Relaxed point defects in Ta3Zr9Pd32Al14 (P4mm)

Each is one defect in a periodic cell, named by the atoms that it adds and removes. Nearby atoms may have rearranged, and its site needn't be the most stable one. Unless it was free, the lattice is the bulk crystal's, which may come from another functional.

One interstitial C atom (Al14CPd32Ta3Zr9), relaxed in r2SCAN with the lattice free:
59
Lattice="8.6561 0 0 0 8.6561 0 0 0 12.3086" pbc="T T T"
Pd 4.35 2.348 1.439
Pd 2.344 4.354 1.439
Pd 6.356 4.354 1.439
Pd 4.35 6.36 1.439
Pd 2.843 0.026 1.978
Pd 5.857 0.026 1.978
Pd 0.022 2.847 1.978
Pd 0.022 5.861 1.978
Ta 0.022 0.026 2.114
Al 2.173 2.177 3.033
Al 6.526 2.177 3.033
Al 2.173 6.53 3.033
Al 6.526 6.53 3.033
Ta 4.35 4.354 3.624
Pd 4.35 1.567 4.12
Pd 1.563 4.354 4.12
Pd 7.136 4.354 4.12
Pd 4.35 7.141 4.12
Pd 2.046 0.026 4.66
Pd 6.653 0.026 4.66
Pd 0.022 2.05 4.66
Pd 0.022 6.657 4.66
Al 0.022 0.026 6.108
Al 4.35 0.026 6.11
Zr 2.603 2.607 6.098
Zr 6.097 2.607 6.098
Al 0.022 4.354 6.11
Zr 2.603 6.101 6.098
Zr 6.097 6.101 6.098
Pd 2.042 0.026 7.561
Pd 6.657 0.026 7.561
Pd 0.022 2.046 7.561
Pd 0.022 6.662 7.561
Pd 4.35 1.548 8.111
Pd 1.544 4.354 8.111
Pd 7.156 4.354 8.111
Pd 4.35 7.16 8.111
Zr 4.35 4.354 8.654
Al 2.155 2.159 9.189
Al 6.545 2.159 9.189
Al 2.155 6.549 9.189
Al 6.545 6.549 9.189
Ta 0.022 0.026 10.139
Pd 2.838 0.026 10.259
Pd 5.862 0.026 10.259
Pd 0.022 2.842 10.259
Pd 0.022 5.866 10.259
Pd 4.35 2.316 10.82
Pd 2.312 4.354 10.82
Pd 6.388 4.354 10.82
Pd 4.35 6.392 10.82
C 0.022 0.026 12.278
Al 4.35 0.026 12.279
Zr 1.738 1.742 12.277
Zr 6.961 1.742 12.277
Al 0.022 4.354 12.279
Al 4.35 4.354 12.256
Zr 1.738 6.965 12.277
Zr 6.961 6.965 12.277
